Relaxed structures from a DFT study of the etch step (*O)2SnF2 + H2O(g) → (*O)SnF2(OH) + *OH (H2O breaking the Sn-O back bond; once the site has reacted with 1 HF; Sn in place of the reacting Si atom; the site also has a dative bond to *OH) on α-cristobalite SiO2(101) with 4.9 single silanols per nm²

They can include metastable forms, forms that only their symmetry keeps from distorting, and reference structures, such as a clean host or a free molecule. Many lattices were held, and may come from another functional. Learned potentials proposed many of the starting structures, and made any amorphous part.

A slab (2 F, 16 H, 63 O, 31 Si and 1 Sn atoms), relaxed in r2SCAN+rVV10 with the first 40 atoms held:
113
Lattice="12.8567 0 0 -2.0524 12.6918 0 0 0 22.5" pbc="T T F"
H 7.08 2.814 6
H 3.353 5.987 6
H -0.375 9.16 6
H 8.755 12.333 6
H 1.73 0.184 6.474
H 10.859 3.357 6.474
H 7.132 6.53 6.474
H 3.405 9.703 6.474
O 5.86 1.102 7.332
O 2.133 4.275 7.332
O 11.262 7.448 7.332
O 7.535 10.621 7.332
Si 6.589 2.542 7.355
Si 2.862 5.715 7.355
Si -0.866 8.888 7.355
Si 8.264 12.061 7.355
Si 2.254 0.295 7.843
O 9.267 0.518 7.774
Si 11.383 3.467 7.843
O 5.539 3.691 7.774
Si 7.656 6.64 7.843
O 1.812 6.864 7.774
Si 3.929 9.813 7.843
O 10.941 10.037 7.774
O 0 2.816 7.898
O 9.129 5.989 7.898
O 5.402 9.162 7.898
O 1.675 12.335 7.898
Si 5.232 0.017 8.345
O 2.383 1.84 8.29
Si 1.505 3.19 8.345
O 11.512 5.013 8.29
Si 10.634 6.363 8.345
O 7.785 8.186 8.29
Si 6.907 9.536 8.345
O 4.058 11.358 8.29
O 7.806 2.577 8.414
O 4.078 5.75 8.414
O 0.351 8.923 8.414
O 9.481 12.096 8.414
Si 9.106 1.721 8.838
Si 1.648 8.064 8.849
Si 10.778 11.238 8.847
O 10.409 2.674 8.87
Si 5.377 4.893 8.854
O 6.682 5.845 8.864
O 2.953 9.018 8.866
O -0.774 12.191 8.865
O 1.55 3.879 9.801
O 10.649 7.024 9.817
O 6.953 10.142 9.838
O 5.26 0.614 9.853
O 8.942 1.135 10.349
O 5.196 4.305 10.348
O 1.425 7.473 10.333
O 10.542 10.67 10.337
O 0.17 2.194 11.208
Si 4.505 0.421 11.271
Si 0.901 3.639 11.25
O 9.139 5.477 11.282
Si 9.997 6.851 11.28
O 5.552 8.45 11.29
Si 6.298 9.889 11.29
O 1.706 11.673 11.253
O 3.456 1.645 11.47
O -0.157 4.806 11.589
O 9.034 8.096 11.623
O 5.271 11.1 11.578
Si 9.568 1.488 11.781
Si 11.087 10.879 11.845
Si 5.693 4.465 11.883
Si 1.951 7.664 11.852
O 3.425 7.034 12.007
O -0.335 10.167 12.001
O 10.983 0.805 12.083
O 9.657 3.053 12.099
O 7.182 3.856 12.075
O 2.067 9.23 12.235
O -1.551 12.447 12.182
Si 12.55 1.138 12.339
Si 8.696 4.347 12.349
O 5.787 6.017 12.314
Si 1.185 10.58 12.34
O 2.061 3.684 12.378
O 11.18 6.814 12.38
Si 4.956 7.399 12.383
O 7.431 9.974 12.447
O 5.495 0.547 12.552
Si 3.33 2.723 12.682
Si -0.376 5.929 12.743
O 4.662 3.63 12.81
O 0.923 6.89 12.834
Si 8.798 9.175 12.817
O 8.508 0.8 12.886
O 10.032 10.217 12.866
Sn 4.834 12.058 13.196
H 8.686 1.021 13.817
O -0.098 1.785 13.815
O 1.297 11.227 13.83
O 8.841 4.852 13.876
O 5.152 7.982 13.881
H 0.815 1.766 14.146
O 2.93 1.962 14.07
H 4.705 8.816 14.098
F 3.979 10.521 14.081
H 9.719 5.106 14.192
O -0.74 5.215 14.157
H 3.363 1.119 14.251
O 8.682 8.493 14.273
H 2.038 10.882 14.347
H -0.336 4.362 14.35
H 7.857 8.047 14.492
F 5.39 12.634 14.95

A slab (2 F, 16 H, 63 O, 31 Si and 1 Sn atoms), relaxed in r2SCAN+rVV10 with the first 40 atoms held:
113
Lattice="12.8567 0 0 -2.0524 12.6918 0 0 0 22.5" pbc="T T F"
H 7.08 2.814 6
H 3.353 5.987 6
H -0.375 9.16 6
H 8.755 12.333 6
H 1.73 0.184 6.474
H 10.859 3.357 6.474
H 7.132 6.53 6.474
H 3.405 9.703 6.474
O 5.86 1.102 7.332
O 2.133 4.275 7.332
O 11.262 7.448 7.332
O 7.535 10.621 7.332
Si 6.589 2.542 7.355
Si 2.862 5.715 7.355
Si -0.866 8.888 7.355
Si 8.264 12.061 7.355
Si 2.254 0.295 7.843
O 9.267 0.518 7.774
Si 11.383 3.467 7.843
O 5.539 3.691 7.774
Si 7.656 6.64 7.843
O 1.812 6.864 7.774
Si 3.929 9.813 7.843
O 10.941 10.037 7.774
O 0 2.816 7.898
O 9.129 5.989 7.898
O 5.402 9.162 7.898
O 1.675 12.335 7.898
Si 5.232 0.017 8.345
O 2.383 1.84 8.29
Si 1.505 3.19 8.345
O 11.512 5.013 8.29
Si 10.634 6.363 8.345
O 7.785 8.186 8.29
Si 6.907 9.536 8.345
O 4.058 11.358 8.29
O 7.806 2.577 8.414
O 4.078 5.75 8.414
O 0.351 8.923 8.414
O 9.481 12.096 8.414
Si 9.105 1.723 8.839
Si 1.65 8.065 8.847
O 10.409 2.673 8.872
Si 5.377 4.894 8.853
O 6.683 5.845 8.864
O 2.954 9.021 8.865
Si 10.777 11.235 8.852
O -0.775 12.189 8.865
O 1.515 3.868 9.809
O 10.69 7.019 9.814
O 6.954 10.153 9.834
O 5.263 0.616 9.852
O 5.184 4.316 10.348
O 1.452 7.468 10.33
O 10.536 10.66 10.341
O 8.919 1.161 10.357
O 9.156 5.454 11.241
O 1.679 11.695 11.242
Si 4.5 0.431 11.267
O 0.205 2.189 11.297
Si 0.908 3.65 11.286
Si 10.029 6.823 11.264
O 5.582 8.432 11.274
Si 6.302 9.885 11.283
O 3.47 1.666 11.469
O -0.152 4.814 11.638
O 9.046 8.064 11.57
O 5.265 11.078 11.591
Si 9.558 1.477 11.792
Si 1.975 7.683 11.846
Si 5.703 4.461 11.876
Si 11.08 10.846 11.855
O 10.974 0.78 12.033
O 7.196 3.851 12.031
O 3.449 7.055 12.03
O -0.332 10.149 11.996
O 9.646 3.03 12.18
O 2.094 9.257 12.2
O -1.579 12.41 12.208
Si 8.705 4.348 12.328
O 5.814 6.011 12.326
Si 1.185 10.586 12.323
Si 12.529 1.108 12.376
O 2.107 3.727 12.367
O 11.175 6.784 12.395
Si 4.988 7.398 12.383
O 7.448 9.965 12.431
O 5.493 0.536 12.55
Si 3.345 2.739 12.689
O 4.694 3.626 12.82
Si -0.342 5.953 12.79
O 0.938 6.938 12.828
Si 8.789 9.118 12.773
O 8.511 0.762 12.895
O 10.043 10.133 12.873
Sn 4.818 12.043 13.204
H 8.692 0.983 13.825
O 8.959 4.884 13.839
O 1.305 11.229 13.815
O -0.237 1.683 13.882
O 5.221 8.006 13.871
O 2.941 1.978 14.07
H 8.753 5.801 14.058
H 4.728 8.813 14.095
F 3.988 10.496 14.095
H 3.331 1.111 14.232
H 0.644 1.868 14.236
O 8.555 8.303 14.163
O -0.489 5.321 14.266
H 2.018 10.854 14.348
H 11.543 4.869 14.471
H 7.64 8.295 14.47
F 5.374 12.618 14.958

A slab (2 F, 16 H, 63 O, 31 Si and 1 Sn atoms), relaxed in r2SCAN+rVV10 with the first 40 atoms held:
113
Lattice="12.8567 0 0 -2.0524 12.6918 0 0 0 22.5" pbc="T T F"
H 7.08 2.814 6
H 3.353 5.987 6
H -0.375 9.16 6
H 8.755 12.333 6
H 1.73 0.184 6.474
H 10.859 3.357 6.474
H 7.132 6.53 6.474
H 3.405 9.703 6.474
O 5.86 1.102 7.332
O 2.133 4.275 7.332
O 11.262 7.448 7.332
O 7.535 10.621 7.332
Si 6.589 2.542 7.355
Si 2.862 5.715 7.355
Si -0.866 8.888 7.355
Si 8.264 12.061 7.355
Si 2.254 0.295 7.843
O 9.267 0.518 7.774
Si 11.383 3.467 7.843
O 5.539 3.691 7.774
Si 7.656 6.64 7.843
O 1.812 6.864 7.774
Si 3.929 9.813 7.843
O 10.941 10.037 7.774
O 0 2.816 7.898
O 9.129 5.989 7.898
O 5.402 9.162 7.898
O 1.675 12.335 7.898
Si 5.232 0.017 8.345
O 2.383 1.84 8.29
Si 1.505 3.19 8.345
O 11.512 5.013 8.29
Si 10.634 6.363 8.345
O 7.785 8.186 8.29
Si 6.907 9.536 8.345
O 4.058 11.358 8.29
O 7.806 2.577 8.414
O 4.078 5.75 8.414
O 0.351 8.923 8.414
O 9.481 12.096 8.414
Si 9.106 1.715 8.86
O 10.408 2.672 8.864
Si 5.378 4.894 8.852
O 6.682 5.845 8.864
Si 1.65 8.064 8.858
O 2.952 9.024 8.866
Si 10.778 11.239 8.852
O -0.768 12.189 8.867
O 5.229 0.654 9.831
O 1.561 3.857 9.809
O 10.677 7.007 9.821
O 6.877 10.186 9.82
O 8.92 1.143 10.366
O 5.196 4.31 10.352
O 1.46 7.492 10.356
O 10.566 10.685 10.352
O 0.159 2.155 11.201
Si 0.89 3.595 11.245
O 9.108 5.46 11.241
Si 4.618 0.444 11.296
Si 10.003 6.81 11.268
O 5.659 8.362 11.259
Si 6.289 9.856 11.287
O 2.009 11.659 11.514
O 3.519 1.576 11.619
O -0.163 4.767 11.574
O 9.06 8.067 11.599
O 5.162 10.924 11.747
Si 9.487 1.452 11.864
Si 5.704 4.469 11.883
Si 1.972 7.647 11.889
Si -1.73 10.891 11.86
O 3.459 7.038 12.047
O -0.245 10.272 11.959
O 10.935 0.772 12.072
O 9.681 3.048 12.058
O 7.181 3.813 12.066
H 6.408 1.532 12.209
Si 12.48 1.133 12.347
Si 8.713 4.314 12.316
O 2.074 9.193 12.336
O 7.513 10.022 12.337
O -1.589 12.452 12.25
O 5.889 0.719 12.354
O 2.059 3.646 12.37
O 5.81 5.998 12.352
O 11.169 6.756 12.392
Si 4.997 7.399 12.393
Si 1.251 10.571 12.476
Si -0.375 5.876 12.739
Si 3.331 2.733 12.752
O 4.687 3.613 12.816
O 0.927 6.833 12.826
Si 8.816 9.17 12.762
O 10.113 10.134 12.866
O 8.442 0.927 12.969
Sn 5.314 12.032 13.34
O -0.172 1.846 13.799
O 8.888 4.883 13.827
O 5.079 8.106 13.844
O 1.2 11.138 13.986
O -0.731 5.14 14.146
H 0.71 1.755 14.187
O 2.939 2.071 14.183
H 9.789 4.858 14.179
H 5.945 8.295 14.228
O 8.43 8.468 14.172
H -0.374 4.254 14.288
H 2.067 11.275 14.401
H 3.445 1.323 14.515
H 8.921 7.693 14.459
F 3.759 11.889 14.489
F 6.406 11.218 14.679

A slab (2 F, 16 H, 63 O, 31 Si and 1 Sn atoms), relaxed in r2SCAN+rVV10 with the first 40 atoms held:
113
Lattice="12.8567 0 0 -2.0524 12.6918 0 0 0 25" pbc="T T F"
H 7.08 2.814 6
H 3.353 5.987 6
H -0.375 9.16 6
H 8.755 12.333 6
H 1.73 0.184 6.474
H 10.859 3.357 6.474
H 7.132 6.53 6.474
H 3.405 9.703 6.474
O 5.86 1.102 7.332
O 2.133 4.275 7.332
O 11.262 7.448 7.332
O 7.535 10.621 7.332
Si 6.589 2.542 7.355
Si 2.862 5.715 7.355
Si -0.866 8.888 7.355
Si 8.264 12.061 7.355
Si 2.254 0.295 7.843
O 9.267 0.518 7.774
Si 11.383 3.467 7.843
O 5.539 3.691 7.774
Si 7.656 6.64 7.843
O 1.812 6.864 7.774
Si 3.929 9.813 7.843
O 10.941 10.037 7.774
O 0 2.816 7.898
O 9.129 5.989 7.898
O 5.402 9.162 7.898
O 1.675 12.335 7.898
Si 5.232 0.017 8.345
O 2.383 1.84 8.29
Si 1.505 3.19 8.345
O 11.512 5.013 8.29
Si 10.634 6.363 8.345
O 7.785 8.186 8.29
Si 6.907 9.536 8.345
O 4.058 11.358 8.29
O 7.806 2.577 8.414
O 4.078 5.75 8.414
O 0.351 8.923 8.414
O 9.481 12.096 8.414
Si 9.106 1.721 8.838
Si 1.648 8.064 8.848
Si 10.778 11.237 8.847
O 10.409 2.674 8.869
Si 5.378 4.893 8.854
O 6.682 5.846 8.864
O 2.954 9.018 8.867
O -0.774 12.191 8.865
O 1.55 3.879 9.801
O 10.651 7.025 9.817
O 6.951 10.143 9.838
O 5.26 0.615 9.853
O 8.942 1.135 10.349
O 5.195 4.303 10.346
O 1.424 7.474 10.332
O 10.543 10.668 10.336
O 0.169 2.193 11.207
Si 0.899 3.639 11.249
Si 4.506 0.422 11.272
O 9.14 5.475 11.276
Si 9.997 6.849 11.278
O 5.549 8.454 11.29
Si 6.298 9.892 11.292
O 1.704 11.675 11.253
O 3.457 1.646 11.471
O -0.158 4.807 11.586
O 9.033 8.092 11.623
O 5.275 11.105 11.587
Si 9.567 1.488 11.783
Si 11.088 10.876 11.845
Si 5.693 4.467 11.881
Si 1.951 7.664 11.851
O 3.425 7.033 12.003
O -0.333 10.166 12
O 10.981 0.804 12.085
O 9.657 3.052 12.1
O 7.181 3.858 12.075
O 2.069 9.231 12.236
O -1.552 12.445 12.179
Si 12.549 1.136 12.337
Si 8.696 4.348 12.346
O 5.787 6.019 12.309
Si 1.187 10.58 12.338
O 2.059 3.685 12.377
O 11.178 6.81 12.379
Si 4.955 7.4 12.381
O 7.433 9.971 12.447
O 5.495 0.546 12.554
Si 3.33 2.725 12.683
Si -0.376 5.928 12.742
O 4.661 3.634 12.809
O 0.921 6.891 12.831
Si 8.799 9.171 12.817
O 8.506 0.804 12.89
O 10.034 10.212 12.866
Sn 4.834 12.062 13.205
H 8.678 1.035 13.819
O -0.096 1.782 13.813
O 1.301 11.229 13.828
O 8.841 4.859 13.871
O 5.149 7.98 13.88
H 0.818 1.765 14.142
O 2.93 1.965 14.071
H 4.707 8.817 14.095
F 3.992 10.521 14.096
H 9.72 5.108 14.187
O -0.741 5.214 14.156
H 3.363 1.121 14.251
O 8.684 8.491 14.274
H -0.33 4.366 14.355
H 2.03 10.875 14.353
H 7.863 8.038 14.49
F 5.379 12.654 14.957

A slab (2 F, 18 H, 64 O, 31 Si and 1 Sn atoms), relaxed in r2SCAN+rVV10 with the first 40 atoms held:
116
Lattice="12.8567 0 0 -2.0524 12.6918 0 0 0 25" pbc="T T F"
H 7.08 2.814 6
H 3.353 5.987 6
H -0.375 9.16 6
H 8.755 12.333 6
H 1.73 0.184 6.474
H 10.859 3.357 6.474
H 7.132 6.53 6.474
H 3.405 9.703 6.474
O 5.86 1.102 7.332
O 2.133 4.275 7.332
O 11.262 7.448 7.332
O 7.535 10.621 7.332
Si 6.589 2.542 7.355
Si 2.862 5.715 7.355
Si -0.866 8.888 7.355
Si 8.264 12.061 7.355
Si 2.254 0.295 7.843
O 9.267 0.518 7.774
Si 11.383 3.467 7.843
O 5.539 3.691 7.774
Si 7.656 6.64 7.843
O 1.812 6.864 7.774
Si 3.929 9.813 7.843
O 10.941 10.037 7.774
O 0 2.816 7.898
O 9.129 5.989 7.898
O 5.402 9.162 7.898
O 1.675 12.335 7.898
Si 5.232 0.017 8.345
O 2.383 1.84 8.29
Si 1.505 3.19 8.345
O 11.512 5.013 8.29
Si 10.634 6.363 8.345
O 7.785 8.186 8.29
Si 6.907 9.536 8.345
O 4.058 11.358 8.29
O 7.806 2.577 8.414
O 4.078 5.75 8.414
O 0.351 8.923 8.414
O 9.481 12.096 8.414
Si 9.103 1.717 8.849
Si 10.777 11.236 8.846
O 10.409 2.669 8.87
Si 5.377 4.89 8.859
O 6.681 5.847 8.863
Si 1.646 8.066 8.85
O 2.958 9.013 8.869
O -0.772 12.186 8.867
O 5.307 0.632 9.831
O 1.586 3.863 9.804
O 10.726 7.023 9.81
O 6.823 10.192 9.839
O 1.412 7.501 10.344
O 10.517 10.656 10.327
O 8.941 1.13 10.366
O 5.212 4.307 10.359
O 0.339 2.034 11.162
O 9.319 5.307 11.158
Si 4.705 0.311 11.295
Si 1.012 3.502 11.26
Si 10.137 6.698 11.27
O 5.822 8.243 11.28
Si 6.469 9.728 11.341
O 2.05 11.499 11.266
O 3.541 1.41 11.588
O -0.088 4.602 11.671
O 9.12 7.85 11.71
O -0.174 10.132 11.702
Si 9.635 1.421 11.788
O 3.513 7.002 11.838
Si 2.01 7.592 11.843
Si -1.646 10.774 11.785
O 11.066 0.722 11.948
Si 5.754 4.369 11.889
O 7.274 3.815 11.992
O 9.759 2.975 12.159
O 5.415 10.675 12.22
O -1.491 12.32 12.229
Si 12.621 1.022 12.291
Si 8.791 4.276 12.286
Si 5.018 7.299 12.341
O 7.763 9.882 12.279
Si 1.278 10.507 12.296
O 5.824 0.523 12.423
O 2.201 3.552 12.351
O 5.797 5.892 12.433
O 11.324 6.665 12.36
O 2.115 9.115 12.389
Si 3.433 2.564 12.724
O 4.781 3.455 12.799
Si -0.254 5.774 12.776
O 1.067 6.709 12.818
Si 9.013 9.02 12.822
O 10.316 9.968 12.853
O 8.662 0.8 13
H 5.799 10.435 13.136
O 1.087 11.223 13.737
H 8.788 1.309 13.822
O -0.096 1.718 13.757
O 8.905 4.913 13.772
O 5.055 8.003 13.807
Sn 4.882 12.376 13.758
H 4.315 8.571 14.045
H 0.794 1.684 14.142
O 3.01 1.883 14.144
H 9.792 5.036 14.139
O -0.623 5.127 14.22
H 3.26 0.959 14.268
O 8.815 8.441 14.313
H 1.898 11.208 14.282
H -0.295 4.239 14.399
H 8.26 7.665 14.43
O 6.236 11.143 14.534
F 3.495 11.26 14.623
F 7.045 1.131 15.035
H 5.916 10.765 15.362

A slab (2 F, 18 H, 64 O, 31 Si and 1 Sn atoms), relaxed in r2SCAN+rVV10 with the first 40 atoms held:
116
Lattice="12.8567 0 0 -2.0524 12.6918 0 0 0 25" pbc="T T F"
H 7.08 2.814 6
H 3.353 5.987 6
H -0.375 9.16 6
H 8.755 12.333 6
H 1.73 0.184 6.474
H 10.859 3.357 6.474
H 7.132 6.53 6.474
H 3.405 9.703 6.474
O 5.86 1.102 7.332
O 2.133 4.275 7.332
O 11.262 7.448 7.332
O 7.535 10.621 7.332
Si 6.589 2.542 7.355
Si 2.862 5.715 7.355
Si -0.866 8.888 7.355
Si 8.264 12.061 7.355
Si 2.254 0.295 7.843
O 9.267 0.518 7.774
Si 11.383 3.467 7.843
O 5.539 3.691 7.774
Si 7.656 6.64 7.843
O 1.812 6.864 7.774
Si 3.929 9.813 7.843
O 10.941 10.037 7.774
O 0 2.816 7.898
O 9.129 5.989 7.898
O 5.402 9.162 7.898
O 1.675 12.335 7.898
Si 5.232 0.017 8.345
O 2.383 1.84 8.29
Si 1.505 3.19 8.345
O 11.512 5.013 8.29
Si 10.634 6.363 8.345
O 7.785 8.186 8.29
Si 6.907 9.536 8.345
O 4.058 11.358 8.29
O 7.806 2.577 8.414
O 4.078 5.75 8.414
O 0.351 8.923 8.414
O 9.481 12.096 8.414
Si 1.649 8.066 8.849
Si 10.783 11.239 8.846
Si 9.106 1.721 8.852
O 10.409 2.675 8.87
Si 5.377 4.89 8.857
O 6.682 5.845 8.866
O 2.956 9.018 8.867
O -0.772 12.195 8.867
O 5.205 0.659 9.816
O 1.562 3.88 9.798
O 10.649 6.989 9.832
O 6.914 10.171 9.83
O 1.434 7.494 10.343
O 10.593 10.659 10.337
O 8.949 1.157 10.372
O 5.192 4.309 10.356
O 0.222 2.143 11.182
Si 0.92 3.601 11.242
Si 4.683 0.507 11.329
O 9.296 5.314 11.326
Si 10.056 6.748 11.312
O 5.779 8.312 11.31
Si 6.383 9.817 11.309
O 3.483 1.569 11.62
O -0.152 4.749 11.598
O 2.081 11.7 11.578
O 9.044 7.948 11.686
O 5.239 10.883 11.734
Si 9.569 1.368 11.844
Si 2.007 7.641 11.848
Si -1.638 10.846 11.82
Si 5.713 4.417 11.888
O 3.494 7.005 11.923
O -0.148 10.235 11.888
O 11.034 0.736 11.997
O 7.203 3.82 12.045
O -1.5 12.409 12.211
O 5.929 0.932 12.253
Si 12.582 1.092 12.313
O 9.573 2.887 12.335
Si 5.014 7.343 12.35
O 2.154 9.178 12.315
O 2.079 3.667 12.367
Si 8.709 4.264 12.418
O 5.807 5.945 12.392
O 11.266 6.794 12.384
O 7.611 10.003 12.36
Si 1.331 10.567 12.46
H 4.957 10.758 12.662
Si 3.333 2.725 12.755
O 4.69 3.602 12.838
Si -0.31 5.882 12.754
O 1.014 6.814 12.826
Si 8.916 9.128 12.799
O 10.225 10.074 12.831
O 8.668 0.45 12.934
H 6.817 12.188 12.863
O -0.104 1.77 13.781
O 5.113 8.104 13.79
O 8.771 4.907 13.9
Sn 6.724 0.57 13.955
O 1.257 11.004 14.014
H 0.788 1.725 14.162
O 2.929 2.105 14.2
O -0.654 5.18 14.177
H -0.321 4.288 14.328
H 9.64 5.086 14.279
O 8.754 8.543 14.296
H 1.747 11.772 14.339
O 5.109 11.404 14.406
H 4.65 7.71 14.534
H 7.989 7.988 14.473
H 3.602 1.568 14.653
F 4.977 0.458 14.922
F 7.395 2.092 14.867
H 4.48 11.036 15.038

A slab (2 F, 18 H, 64 O, 31 Si and 1 Sn atoms), relaxed in r2SCAN+rVV10 with the first 40 atoms held:
116
Lattice="12.8567 0 0 -2.0524 12.6918 0 0 0 25" pbc="T T F"
H 7.08 2.814 6
H 3.353 5.987 6
H -0.375 9.16 6
H 8.755 12.333 6
H 1.73 0.184 6.474
H 10.859 3.357 6.474
H 7.132 6.53 6.474
H 3.405 9.703 6.474
O 5.86 1.102 7.332
O 2.133 4.275 7.332
O 11.262 7.448 7.332
O 7.535 10.621 7.332
Si 6.589 2.542 7.355
Si 2.862 5.715 7.355
Si -0.866 8.888 7.355
Si 8.264 12.061 7.355
Si 2.254 0.295 7.843
O 9.267 0.518 7.774
Si 11.383 3.467 7.843
O 5.539 3.691 7.774
Si 7.656 6.64 7.843
O 1.812 6.864 7.774
Si 3.929 9.813 7.843
O 10.941 10.037 7.774
O 0 2.816 7.898
O 9.129 5.989 7.898
O 5.402 9.162 7.898
O 1.675 12.335 7.898
Si 5.232 0.017 8.345
O 2.383 1.84 8.29
Si 1.505 3.19 8.345
O 11.512 5.013 8.29
Si 10.634 6.363 8.345
O 7.785 8.186 8.29
Si 6.907 9.536 8.345
O 4.058 11.358 8.29
O 7.806 2.577 8.414
O 4.078 5.75 8.414
O 0.351 8.923 8.414
O 9.481 12.096 8.414
Si 9.111 1.723 8.837
Si 1.649 8.064 8.849
Si 10.778 11.238 8.847
O 10.406 2.681 8.862
Si 5.38 4.894 8.851
O 6.681 5.85 8.862
O 2.955 9.016 8.866
O -0.775 12.191 8.866
O 5.261 0.635 9.839
O 1.507 3.823 9.827
O 10.685 7.023 9.812
O 6.906 10.16 9.841
O 8.984 1.138 10.346
O 1.425 7.468 10.331
O 10.535 10.665 10.337
O 5.217 4.317 10.351
O 9.028 5.561 11.222
Si 9.981 6.868 11.243
O 1.703 11.708 11.244
Si 4.524 0.446 11.27
O -0.03 2.241 11.282
Si 0.822 3.624 11.268
O 5.499 8.53 11.329
Si 6.257 9.966 11.308
O 3.463 1.673 11.455
O 9.048 8.144 11.535
O -0.169 4.859 11.571
O 5.338 11.204 11.729
Si 9.464 1.583 11.814
Si 11.064 10.914 11.845
Si 5.659 4.511 11.897
Si 1.926 7.694 11.854
O 9.645 3.168 11.971
O 3.396 7.06 12.045
O -0.345 10.252 12.02
O 7.15 3.886 12.158
O 2.044 9.263 12.203
O -1.696 12.492 12.167
O 10.802 0.839 12.305
Si 8.677 4.429 12.316
O 5.77 6.071 12.301
Si 1.19 10.628 12.343
Si 12.403 1.165 12.422
O 1.98 3.628 12.399
O 11.116 6.798 12.388
Si 4.925 7.45 12.406
O 7.473 9.975 12.424
O 5.518 0.572 12.525
Si 3.302 2.728 12.679
Si -0.404 5.958 12.739
O 4.6 3.695 12.801
O 0.872 6.945 12.831
Si 8.835 9.149 12.774
O 8.223 1.178 12.862
H 7.567 1.902 12.903
O 10.038 10.214 12.88
Sn 4.839 12.152 13.394
H 7.175 10.931 13.692
O 8.888 4.937 13.832
O 1.312 11.239 13.841
O -0.142 1.76 13.899
O 5.137 8.018 13.907
O 2.95 1.974 14.079
H 9.787 5.122 14.138
H 4.692 8.852 14.135
F 3.933 10.56 14.144
H 0.789 1.726 14.175
O -0.765 5.238 14.151
O 8.692 8.449 14.217
H 3.514 1.236 14.34
H 2.112 10.954 14.31
H -0.285 4.443 14.403
H 7.907 7.922 14.401
O 6.642 11.45 14.357
H 7.177 12.134 14.778
F 6.711 0.464 15.031

A slab (2 F, 18 H, 64 O, 31 Si and 1 Sn atoms), relaxed in r2SCAN+rVV10 with the first 40 atoms held:
116
Lattice="12.8567 0 0 -2.0524 12.6918 0 0 0 25" pbc="T T F"
H 7.08 2.814 6
H 3.353 5.987 6
H -0.375 9.16 6
H 8.755 12.333 6
H 1.73 0.184 6.474
H 10.859 3.357 6.474
H 7.132 6.53 6.474
H 3.405 9.703 6.474
O 5.86 1.102 7.332
O 2.133 4.275 7.332
O 11.262 7.448 7.332
O 7.535 10.621 7.332
Si 6.589 2.542 7.355
Si 2.862 5.715 7.355
Si -0.866 8.888 7.355
Si 8.264 12.061 7.355
Si 2.254 0.295 7.843
O 9.267 0.518 7.774
Si 11.383 3.467 7.843
O 5.539 3.691 7.774
Si 7.656 6.64 7.843
O 1.812 6.864 7.774
Si 3.929 9.813 7.843
O 10.941 10.037 7.774
O 0 2.816 7.898
O 9.129 5.989 7.898
O 5.402 9.162 7.898
O 1.675 12.335 7.898
Si 5.232 0.017 8.345
O 2.383 1.84 8.29
Si 1.505 3.19 8.345
O 11.512 5.013 8.29
Si 10.634 6.363 8.345
O 7.785 8.186 8.29
Si 6.907 9.536 8.345
O 4.058 11.358 8.29
O 7.806 2.577 8.414
O 4.078 5.75 8.414
O 0.351 8.923 8.414
O 9.481 12.096 8.414
Si 9.105 1.719 8.847
Si 10.774 11.238 8.843
O 10.407 2.675 8.869
Si 5.379 4.891 8.851
O 6.681 5.849 8.864
Si 1.653 8.065 8.856
O 2.956 9.02 8.865
O -0.776 12.187 8.867
O 5.261 0.633 9.837
O 1.535 3.87 9.807
O 10.703 7.021 9.812
O 6.891 10.171 9.837
O 5.212 4.293 10.342
O 10.484 10.66 10.32
O 8.941 1.15 10.365
O 1.486 7.481 10.355
O 0.168 2.172 11.229
O 9.168 5.404 11.183
Si 10.008 6.786 11.235
O 1.68 11.688 11.202
Si 4.508 0.424 11.256
Si 0.898 3.62 11.261
O 5.533 8.465 11.287
Si 6.231 9.933 11.293
O 3.45 1.654 11.444
O 9.004 8.008 11.542
O -0.16 4.794 11.603
O 5.234 11.095 11.743
Si 9.541 1.463 11.822
Si 11.062 10.84 11.817
Si 5.689 4.463 11.88
Si 1.948 7.718 11.895
O -0.357 10.136 11.9
O 10.966 0.783 12.084
O 7.188 3.888 12.116
O 9.647 3.028 12.171
O 3.421 7.117 12.173
O -1.597 12.398 12.192
Si 12.532 1.107 12.349
Si 8.716 4.349 12.326
O 5.776 6.025 12.282
O 2.035 9.284 12.258
Si 1.13 10.625 12.303
O 2.061 3.68 12.382
O 11.138 6.776 12.39
Si 4.983 7.426 12.407
O 7.464 9.953 12.393
O 5.491 0.545 12.516
Si 3.333 2.709 12.673
Si -0.382 5.928 12.741
Si 8.796 9.084 12.723
O 4.655 3.638 12.806
O 0.888 6.919 12.829
O 10.041 10.102 12.838
O 8.498 0.794 12.937
Sn 4.781 12.109 13.388
H 8.416 1.269 13.787
O -0.101 1.738 13.828
O 8.953 5.001 13.799
H 6.818 10.486 13.837
O 1.092 11.306 13.774
O 5.286 8.051 13.889
H 0.819 1.722 14.143
O 2.935 1.943 14.056
H 9.868 4.975 14.12
O 8.445 8.353 14.134
H 3.347 1.083 14.211
O -0.759 5.227 14.165
H 6.143 7.784 14.247
F 3.586 10.855 14.32
H 1.923 11.145 14.263
H -0.275 4.435 14.42
H 8.906 7.535 14.352
O 6.2 10.88 14.502
H 5.643 10.135 14.794
F 6.993 0.626 14.911
